Relaxed crystal structures

SrV2O4 (I41/amd), relaxed in r2SCAN+U:
{"group": "I4_1/amd", "origin": 2, "cell": {"a": 6.054, "c": 9.756}, "sites": [["Sr", "4a", 0, 0.75, 0.125], ["V", "8d", 0, 0, 0.5], ["O", "16h", 0, 0.0335, 0.2824]]}
